Relaxed structures: P21/m HfTe3(10-1) on I-42d AgAlTe2(101)

3 cells of HfTe3(10-1) on 3 of AgAlTe2(101), with [010] along [1-3-1]; the film is strained by +0.5% and −1.1% in the plane and +0.4% along its normal. The learned potential PET-MAD placed the film on the substrate, for up to three pairs of terminations. DFT then relaxed up to 6 Å on each side of the interface, with the rest of the substrate held and the rest of the film rigid, and the same atoms of each slab alone.

The interface (24 Ag, 24 Al, 18 Hf and 102 Te atoms), relaxed in r2SCAN+rVV10:
168
Lattice="9.5066 6.7986 0 -9.5066 6.7986 0 0 0 50.4" pbc="T T F"
Te -7.851 7.977 6.61
Te -1.513 7.977 6.61
Te 4.825 7.977 6.61
Te -4.704 5.383 7.568
Te 1.634 5.383 7.568
Te -1.535 12.182 7.568
Al -3.585 3.091 7.862
Al 2.753 3.091 7.862
Al -0.416 9.89 7.862
Al 0.004 0.51 8.487
Al -3.165 7.308 8.487
Al 3.173 7.308 8.487
Te -1.454 2.64 9.216
Te -4.623 9.439 9.216
Te 1.715 9.439 9.216
Ag -6.191 4.862 9.864
Ag 0.147 4.862 9.864
Ag 6.484 4.862 9.864
Te -8.073 6.777 10.636
Te -1.735 6.777 10.636
Te 4.602 6.777 10.636
Ag -6.358 8.859 11.315
Ag -0.02 8.859 11.315
Ag 6.318 8.859 11.315
Te -4.753 4.203 12.158
Te 1.584 4.203 12.158
Te -1.584 11.002 12.158
Al -3.169 6.212 12.745
Al 3.169 6.212 12.745
Al 0 13.011 12.745
Te -1.456 1.482 13.446
Te -4.625 8.281 13.446
Te 1.713 8.281 13.446
Al 0 3.551 14.147
Al -3.169 10.35 14.147
Al 3.169 10.35 14.147
Te -1.584 5.56 14.734
Te 4.753 5.56 14.734
Te 1.584 12.359 14.734
Ag -6.338 7.689 15.549
Ag 0 7.689 15.549
Ag 6.338 7.689 15.549
Te 1.456 2.959 16.25
Te -1.713 9.758 16.25
Te 4.625 9.758 16.25
Ag -3.169 5.028 16.95
Ag 3.169 5.028 16.95
Ag 0 11.827 16.95
Te -4.753 7.157 17.765
Te 1.584 7.157 17.765
Te 7.922 7.157 17.765
Al 0 2.368 18.352
Al -3.169 9.166 18.352
Al 3.169 9.166 18.352
Te -1.456 4.436 19.053
Te 4.882 4.436 19.053
Te 1.713 11.235 19.053
Al -6.338 6.505 19.754
Al 0 6.505 19.754
Al 6.338 6.505 19.754
Te 1.584 1.716 20.341
Te -1.584 8.514 20.341
Te 4.753 8.514 20.341
Ag -3.169 3.845 21.156
Ag 3.169 3.845 21.156
Ag 0 10.643 21.156
Te -4.882 5.913 21.857
Te 1.456 5.913 21.857
Te 7.794 5.913 21.857
Ag 0 1.184 22.558
Ag -3.169 7.982 22.558
Ag 3.169 7.982 22.558
Te -1.577 3.34 23.337
Te -4.74 10.133 23.345
Te 1.611 10.155 23.318
Al 0.044 5.289 23.985
Al -6.352 5.355 23.979
Al 6.326 5.35 23.972
Te -1.287 7.461 24.548
Te -7.808 7.423 24.705
Te 4.867 7.417 24.669
Al -3.174 2.736 25.307
Al 3.205 2.679 25.343
Al 0.071 9.598 25.355
Te -1.554 11.582 25.945
Te -4.876 4.606 26.028
Ag -3.412 6.873 26.038
Te 1.535 4.584 26.065
Ag 2.76 7.045 26.364
Ag 0.002 0.194 26.897
Te -4.71 8.86 27.334
Te -2.069 2.003 27.505
Te 1.217 8.942 27.54
Ag 0.438 2.975 28.164
Ag -2.872 10.686 28.24
Ag 3.22 10.697 28.441
Te -8.15 5.908 29.113
Te 5.86 5.934 30.018
Te -4.733 7.457 30.016
Te -0.995 9.544 30.041
Te 2.492 3.735 30.099
Te -4.066 2.949 30.151
Te -0.821 5.149 30.283
Te 2.486 7.211 30.318
Te -0.656 1.519 30.516
Hf -4.258 10.115 31.042
Hf -0.871 12.327 31.024
Hf -7.401 7.819 31.187
Hf 1.311 5.508 32.313
Hf 4.512 7.78 32.262
Hf -1.893 3.37 32.359
Te 1.705 8.388 32.739
Te -1.92 10.159 32.677
Te -4.713 3.856 32.756
Te -1.494 6.215 32.782
Te -5.093 7.98 32.894
Te 1.235 12.488 32.907
Te 4.081 5.041 33.218
Te 7.229 7.312 33.186
Te 0.867 2.819 33.299
Te -1.899 3.401 35.425
Te 1.27 5.667 35.425
Te 4.439 7.933 35.425
Te -5.331 4.889 35.695
Te -9.028 6.822 35.72
Te -2.162 7.155 35.695
Te -5.859 9.088 35.72
Te 1.007 9.422 35.695
Te -2.69 11.354 35.72
Hf 0.849 2.899 36.306
Hf 4.018 5.165 36.306
Hf 7.187 7.431 36.306
Hf -3.19 5.249 37.677
Hf -0.022 7.515 37.677
Hf 3.147 9.781 37.677
Te -0.179 1.001 38.281
Te 2.99 3.267 38.281
Te 6.159 5.533 38.281
Te -5.989 5.85 38.273
Te -2.82 8.116 38.273
Te 0.349 10.383 38.273
Te -0.444 4.745 38.56
Te 2.725 7.011 38.56
Te 5.894 9.277 38.56
Te -3.26 5.351 40.702
Te -0.091 7.617 40.702
Te 3.078 9.883 40.702
Te -6.781 6.968 41.047
Te -3.612 9.235 41.047
Te -0.443 11.501 41.047
Te -0.873 1.994 41.189
Te 2.296 4.26 41.189
Te 5.465 6.526 41.189
Hf -0.533 4.879 41.668
Hf 2.636 7.145 41.668
Hf 5.804 9.411 41.668
Hf -4.447 7.045 42.806
Hf -1.278 9.312 42.806
Hf 1.891 11.578 42.806
Te -1.613 3.036 43.666
Te 1.555 5.302 43.666
Te 4.724 7.569 43.666
Te -7.157 7.488 43.841
Te -3.988 9.755 43.841
Te -0.819 12.021 43.841
Te -4.948 4.39 43.862
Te -1.779 6.656 43.862
Te 1.39 8.922 43.862

The strained slab of P21/m HfTe3(10-1) alone (18 Hf and 54 Te atoms), relaxed in r2SCAN+rVV10:
72
Lattice="9.5066 6.7986 0 -9.5066 6.7986 0 0 0 26.88" pbc="T T F"
Te -0.546 1.435 6.501
Te 2.623 3.701 6.501
Te 5.792 5.967 6.501
Te -4.672 7.395 6.582
Te -1.504 9.661 6.582
Te 1.665 11.927 6.582
Te -3.898 2.795 6.733
Te -0.729 5.061 6.733
Te 2.44 7.327 6.733
Hf -7.412 7.881 7.586
Hf -4.244 10.148 7.585
Hf -1.075 12.414 7.585
Hf -1.797 3.211 8.725
Hf 1.371 5.477 8.725
Hf 4.54 7.744 8.725
Te -4.618 3.819 9.211
Te -1.449 6.085 9.211
Te 1.72 8.351 9.211
Te -5.027 7.891 9.295
Te -1.858 10.158 9.295
Te 1.311 12.424 9.295
Te 0.921 2.756 9.715
Te 4.09 5.022 9.715
Te 7.258 7.288 9.715
Te -1.909 3.377 11.877
Te 1.26 5.644 11.877
Te 4.429 7.91 11.877
Te -5.341 4.865 12.148
Te -2.172 7.132 12.148
Te 0.997 9.398 12.148
Te -9.038 6.798 12.172
Te -5.869 9.064 12.172
Te -2.7 11.331 12.172
Hf 0.839 2.875 12.758
Hf 4.008 5.141 12.758
Hf 7.177 7.407 12.758
Hf -3.2 5.225 14.129
Hf -0.031 7.491 14.129
Hf 3.138 9.757 14.129
Te -0.189 0.977 14.733
Te 2.98 3.243 14.733
Te 6.149 5.509 14.733
Te -5.999 5.826 14.725
Te -2.83 8.093 14.725
Te 0.339 10.359 14.725
Te -0.454 4.721 15.012
Te 2.715 6.988 15.012
Te 5.884 9.254 15.012
Te -3.27 5.327 17.155
Te -0.101 7.593 17.155
Te 3.068 9.859 17.155
Te -6.79 6.945 17.499
Te -3.622 9.211 17.499
Te -0.453 11.477 17.499
Te -0.882 1.97 17.641
Te 2.286 4.236 17.641
Te 5.455 6.502 17.641
Hf -0.543 4.855 18.12
Hf 2.626 7.121 18.12
Hf 5.795 9.387 18.12
Hf -4.457 7.022 19.259
Hf -1.288 9.288 19.259
Hf 1.881 11.554 19.259
Te -1.623 3.012 20.118
Te 1.546 5.279 20.118
Te 4.714 7.545 20.118
Te -4.958 4.366 20.314
Te -1.789 6.632 20.314
Te -7.166 7.465 20.293
Te 1.38 8.899 20.314
Te -3.998 9.731 20.293
Te -0.829 11.997 20.293

The interface (24 Ag, 24 Al, 18 Hf and 102 Te atoms), relaxed in r2SCAN+rVV10:
168
Lattice="9.5066 6.7986 0 -9.5066 6.7986 0 0 0 50.4" pbc="T T F"
Te -2.223 3.923 6.515
Te 4.115 3.923 6.515
Te 0.946 10.721 6.515
Ag -0.236 2.425 7.333
Ag -3.405 9.223 7.333
Ag 2.933 9.223 7.333
Ag -6.717 5.281 7.986
Ag -0.379 5.281 7.986
Ag 5.958 5.281 7.986
Te -7.758 7.901 8.446
Te -1.42 7.901 8.446
Te 4.918 7.901 8.446
Al -3.079 3.264 8.863
Al 3.259 3.264 8.863
Al 0.09 10.063 8.863
Te -4.579 5.293 9.685
Te 1.759 5.293 9.685
Te -1.41 12.092 9.685
Al 0.016 0.611 10.364
Al -3.153 7.41 10.364
Al 3.185 7.41 10.364
Te -1.575 2.606 10.936
Te -4.743 9.405 10.936
Te 1.594 9.405 10.936
Ag -6.338 4.735 11.767
Ag 0 4.735 11.767
Ag 6.338 4.735 11.767
Te -8.051 6.804 12.468
Te -1.713 6.804 12.468
Te 4.625 6.804 12.468
Ag -6.338 8.873 13.169
Ag 0 8.873 13.169
Ag 6.338 8.873 13.169
Te -4.753 4.203 13.984
Te 1.584 4.203 13.984
Te -1.584 11.002 13.984
Al -3.169 6.212 14.571
Al 3.169 6.212 14.571
Al 0 13.011 14.571
Te -1.456 1.482 15.272
Te -4.625 8.281 15.272
Te 1.713 8.281 15.272
Al 0 3.551 15.973
Al -3.169 10.35 15.973
Al 3.169 10.35 15.973
Te -1.584 5.56 16.56
Te 4.753 5.56 16.56
Te 1.584 12.359 16.56
Ag -6.338 7.689 17.374
Ag 0 7.689 17.374
Ag 6.338 7.689 17.374
Te 1.456 2.959 18.075
Te -1.713 9.758 18.075
Te 4.625 9.758 18.075
Ag -3.169 5.028 18.776
Ag 3.169 5.028 18.776
Ag 0 11.827 18.776
Te -4.753 7.157 19.591
Te 1.584 7.157 19.591
Te 7.922 7.157 19.591
Al 0 2.368 20.178
Al -3.169 9.166 20.178
Al 3.169 9.166 20.178
Te -1.456 4.436 20.879
Te 4.882 4.436 20.879
Te 1.713 11.235 20.879
Al -6.338 6.505 21.58
Al 0 6.505 21.58
Al 6.338 6.505 21.58
Te 1.584 1.716 22.167
Te -1.584 8.514 22.167
Te 4.753 8.514 22.167
Ag -3.191 3.873 23.005
Ag 3.31 3.746 23.106
Ag 0.055 10.598 23.121
Te 1.496 5.877 23.613
Te -4.842 6.011 23.63
Te 7.708 5.837 23.723
Ag 0.127 0.962 24.403
Ag 3.473 7.651 24.48
Ag -3.114 8.046 24.472
Te 1.966 9.98 25.019
Te -1.477 3.173 25.08
Te -4.814 10.029 25.506
Al -0.131 5.347 25.585
Al -6.29 5.435 25.734
Al 6.3 5.304 25.927
Al -0.301 9.54 26.073
Te -1.487 7.329 26.62
Te -7.938 7.23 26.709
Te 4.943 7.385 26.791
Al -3.133 2.807 27.066
Al 2.862 2.593 27.373
Te 1.803 5.023 27.362
Te -1.164 11.501 27.433
Te -4.535 4.916 27.506
Te -2.386 2.943 29.627
Te 0.633 5.414 29.981
Te 2.826 2.387 30.136
Te 3.775 7.782 30.109
Te 5.901 4.671 30.23
Te 9.155 6.872 30.283
Te -3.387 7.732 30.324
Te -0.199 9.96 30.304
Te -6.669 5.527 30.375
Hf 0.044 2.768 31.197
Hf 3.249 5.106 31.244
Hf 6.451 7.358 31.215
Hf -5.464 7.329 32.332
Hf -2.318 9.615 32.307
Hf 0.845 11.859 32.385
Te -5.801 4.476 32.81
Te -2.642 6.742 32.802
Te 4.045 7.329 32.899
Te 0.489 9.013 32.852
Te 0.961 4.862 32.982
Te -2.143 2.574 33.058
Te 1.323 1.014 33.309
Te 4.466 3.29 33.314
Te 7.612 5.537 33.321
Te -5.405 7.219 35.491
Te -2.236 9.485 35.491
Te 0.933 11.752 35.491
Te -1.445 1.532 35.786
Te 1.724 3.798 35.786
Te -1.973 5.731 35.762
Te 4.893 6.065 35.786
Te 1.196 7.997 35.762
Te 4.365 10.263 35.762
Hf -8.153 7.722 36.372
Hf -4.984 9.988 36.372
Hf -1.815 12.254 36.372
Hf -4.114 5.372 37.743
Hf -0.945 7.638 37.743
Hf 2.224 9.904 37.743
Te 2.382 2.821 38.347
Te -1.315 4.77 38.339
Te 5.551 5.087 38.347
Te 1.854 7.036 38.339
Te 8.719 7.353 38.347
Te 5.022 9.303 38.339
Te -6.86 5.875 38.627
Te -3.691 8.141 38.627
Te -0.522 10.408 38.627
Te -4.044 5.269 40.769
Te -0.875 7.536 40.769
Te 2.294 9.802 40.769
Te -0.523 3.652 41.113
Te 2.646 5.918 41.113
Te 5.814 8.184 41.113
Te -6.431 8.627 41.255
Te -3.262 10.893 41.255
Te -0.094 13.159 41.255
Hf -6.771 5.742 41.734
Hf -3.602 8.008 41.734
Hf -0.433 10.274 41.734
Hf -2.857 3.575 42.873
Hf 0.312 5.841 42.873
Hf 3.48 8.107 42.873
Te -5.691 7.584 43.732
Te -2.522 9.85 43.732
Te 0.647 12.117 43.732
Te -0.147 3.132 43.907
Te -5.525 3.964 43.929
Te 3.021 5.398 43.907
Te -2.356 6.23 43.929
Te 6.19 7.664 43.907
Te 0.813 8.497 43.929

The interface (24 Ag, 24 Al, 18 Hf and 102 Te atoms), relaxed in r2SCAN+rVV10:
168
Lattice="9.5066 6.7986 0 -9.5066 6.7986 0 0 0 56" pbc="T T F"
Te -2.223 3.923 7.181
Te 4.115 3.923 7.181
Te 0.946 10.721 7.181
Ag -0.236 2.425 7.999
Ag -3.405 9.223 7.999
Ag 2.933 9.223 7.999
Ag -6.717 5.281 8.652
Ag -0.379 5.281 8.652
Ag 5.958 5.281 8.652
Te -7.758 7.901 9.111
Te -1.42 7.901 9.111
Te 4.918 7.901 9.111
Al -3.079 3.264 9.529
Al 3.259 3.264 9.529
Al 0.09 10.063 9.529
Te -4.579 5.293 10.351
Te 1.759 5.293 10.351
Te -1.41 12.092 10.351
Al 0.016 0.611 11.03
Al -3.153 7.41 11.03
Al 3.185 7.41 11.03
Te -1.575 2.606 11.601
Te -4.743 9.405 11.601
Te 1.594 9.405 11.601
Ag -6.338 4.735 12.433
Ag 0 4.735 12.433
Ag 6.338 4.735 12.433
Te -8.051 6.804 13.134
Te -1.713 6.804 13.134
Te 4.625 6.804 13.134
Ag -6.338 8.873 13.835
Ag 0 8.873 13.835
Ag 6.338 8.873 13.835
Te -4.753 4.203 14.649
Te 1.584 4.203 14.649
Te -1.584 11.002 14.649
Al -3.169 6.212 15.237
Al 3.169 6.212 15.237
Al 0 13.011 15.237
Te -1.456 1.482 15.937
Te -4.625 8.281 15.937
Te 1.713 8.281 15.937
Al 0 3.551 16.638
Al -3.169 10.35 16.638
Al 3.169 10.35 16.638
Te -1.584 5.56 17.226
Te 4.753 5.56 17.226
Te 1.584 12.359 17.226
Ag -6.338 7.689 18.04
Ag 0 7.689 18.04
Ag 6.338 7.689 18.04
Te 1.456 2.959 18.741
Te -1.713 9.758 18.741
Te 4.625 9.758 18.741
Ag -3.169 5.028 19.442
Ag 3.169 5.028 19.442
Ag 0 11.827 19.442
Te -4.753 7.157 20.257
Te 1.584 7.157 20.257
Te 7.922 7.157 20.257
Al 0 2.368 20.844
Al -3.169 9.166 20.844
Al 3.169 9.166 20.844
Te -1.456 4.436 21.545
Te 4.882 4.436 21.545
Te 1.713 11.235 21.545
Al -6.338 6.505 22.246
Al 0 6.505 22.246
Al 6.338 6.505 22.246
Te 1.584 1.716 22.833
Te -1.584 8.514 22.833
Te 4.753 8.514 22.833
Ag -3.124 3.801 23.717
Ag 3.162 3.867 23.699
Ag 0.033 10.636 23.7
Te -4.891 5.891 24.308
Te 7.761 5.898 24.363
Te 1.464 5.972 24.366
Ag 0.177 0.958 25.095
Ag -3.04 7.811 25.081
Ag 3.26 8.009 25.156
Te -1.345 3.234 25.757
Te -4.613 10.03 25.781
Te 1.569 10.098 25.956
Al -6.391 5.377 26.389
Al 6.356 5.341 26.525
Al 0.066 5.406 26.538
Al -3.547 2.633 26.904
Al 2.774 2.837 27.148
Te -1.466 7.39 27.292
Te -7.845 7.327 27.385
Te 4.749 7.258 27.389
Al -0.15 9.639 27.938
Te -4.4 4.776 28.026
Te 1.672 4.717 28.445
Te -1.663 11.623 28.546
Te -3.058 7.794 30.236
Te 0.93 8.794 30.218
Te -6.305 5.402 30.336
Hf -4.394 6.105 32.447
Hf -1.118 8.341 32.351
Hf 1.952 10.538 32.403
Te -4.018 8.963 32.604
Te -7.257 6.653 32.722
Te -0.826 11.152 32.695
Te -1.608 5.556 33.11
Te 4.743 10.082 33.142
Te 1.618 7.746 33.298
Te -4.502 6.249 35.404
Te -1.324 8.487 35.388
Te 1.854 10.756 35.409
Te -1.572 12.211 35.501
Te -2.12 2.896 35.564
Te 1.052 5.169 35.567
Te 4.22 7.426 35.576
Te -7.931 7.703 35.591
Te -4.752 9.962 35.607
Hf -1.732 5.716 36.206
Hf 4.606 10.247 36.214
Hf 1.431 7.989 36.261
Hf -5.741 8.012 37.552
Hf -2.572 10.278 37.552
Hf 0.597 12.544 37.552
Te 0.968 1.815 38.148
Te 4.136 4.081 38.148
Te 7.305 6.347 38.148
Te -2.729 3.764 38.157
Te 0.44 6.03 38.157
Te 3.608 8.296 38.157
Te -6.163 5.242 38.436
Te -2.994 7.508 38.436
Te 0.175 9.775 38.436
Te -5.829 8.137 40.715
Te -2.66 10.403 40.715
Te 0.509 12.67 40.715
Te 0.246 2.827 40.985
Te -3.451 4.76 41.009
Te 3.415 5.093 40.985
Te -0.282 7.026 41.009
Te 6.583 7.359 40.985
Te 2.886 9.292 41.009
Hf -6.25 5.369 41.595
Hf -3.081 7.635 41.595
Hf 0.088 9.901 41.595
Hf -0.748 0.861 42.922
Hf 2.421 3.127 42.922
Hf 5.59 5.393 42.922
Te -0.361 3.68 43.578
Te -4.103 5.724 43.591
Te 2.808 5.946 43.578
Te -0.934 7.99 43.591
Te 5.977 8.212 43.578
Te 2.235 10.256 43.591
Te -7.488 7.135 43.731
Te -4.319 9.401 43.731
Te -1.15 11.668 43.731
Te -0.874 1.033 45.99
Te 2.294 3.299 45.99
Te 5.463 5.565 45.99
Te -4.759 6.672 46.52
Te -1.59 8.938 46.52
Te 1.579 11.204 46.52
Hf -7.615 7.314 46.672
Hf -4.447 9.58 46.672
Hf -1.278 11.847 46.672
Te -5.742 8.038 48.814
Te -2.573 10.304 48.814
Te 0.595 12.57 48.814

The strained slab of P21/m HfTe3(10-1) alone (18 Hf and 54 Te atoms), relaxed in r2SCAN+rVV10:
72
Lattice="9.5066 6.7986 0 -9.5066 6.7986 0 0 0 32" pbc="T T F"
Te -6.219 5.307 6.735
Te -3.05 7.573 6.735
Te 0.119 9.839 6.735
Hf -4.324 6.006 8.886
Hf -1.155 8.272 8.886
Hf 2.014 10.539 8.886
Te -7.186 6.664 8.969
Te -4.017 8.93 8.969
Te -0.848 11.196 8.969
Te -1.562 5.495 9.54
Te 1.606 7.761 9.54
Te 4.775 10.027 9.54
Te -4.47 6.212 11.822
Te -1.301 8.478 11.822
Te 1.868 10.744 11.822
Te -2.097 2.877 11.993
Te 1.072 5.143 11.993
Te 4.241 7.409 11.993
Te -7.872 7.634 12.018
Te -4.703 9.9 12.018
Te -1.534 12.166 12.018
Hf -1.714 5.698 12.642
Hf 1.455 7.964 12.642
Hf 4.624 10.23 12.642
Hf -5.713 7.977 13.977
Hf -2.544 10.243 13.977
Hf 0.625 12.509 13.977
Te 0.996 1.78 14.574
Te -2.701 3.729 14.582
Te 4.164 4.046 14.574
Te 0.467 5.995 14.582
Te 7.333 6.312 14.574
Te 3.636 8.261 14.582
Te -6.135 5.207 14.861
Te -2.966 7.473 14.861
Te 0.202 9.739 14.861
Te -5.801 8.102 17.14
Te -2.632 10.368 17.14
Te 0.537 12.634 17.14
Te 0.274 2.792 17.41
Te -3.423 4.724 17.434
Te 3.442 5.058 17.41
Te -0.255 6.99 17.434
Te 6.611 7.324 17.41
Te 2.914 9.257 17.434
Hf -6.222 5.333 18.02
Hf -3.053 7.6 18.02
Hf 0.116 9.866 18.02
Hf -0.72 0.825 19.347
Hf 2.449 3.092 19.347
Hf 5.618 5.358 19.347
Te -0.333 3.645 20.004
Te -4.075 5.689 20.016
Te 2.836 5.911 20.004
Te -0.906 7.955 20.016
Te 6.005 8.177 20.004
Te 2.263 10.221 20.016
Te -7.46 7.1 20.156
Te -4.291 9.366 20.156
Te -1.122 11.632 20.156
Te -0.847 0.998 22.415
Te 2.322 3.264 22.415
Te 5.491 5.53 22.415
Te -4.731 6.636 22.945
Te -1.562 8.902 22.945
Te 1.606 11.169 22.945
Hf -7.588 7.279 23.098
Hf -4.419 9.545 23.098
Hf -1.25 11.811 23.098
Te -5.714 8.003 25.239
Te -2.546 10.269 25.239
Te 0.623 12.535 25.239
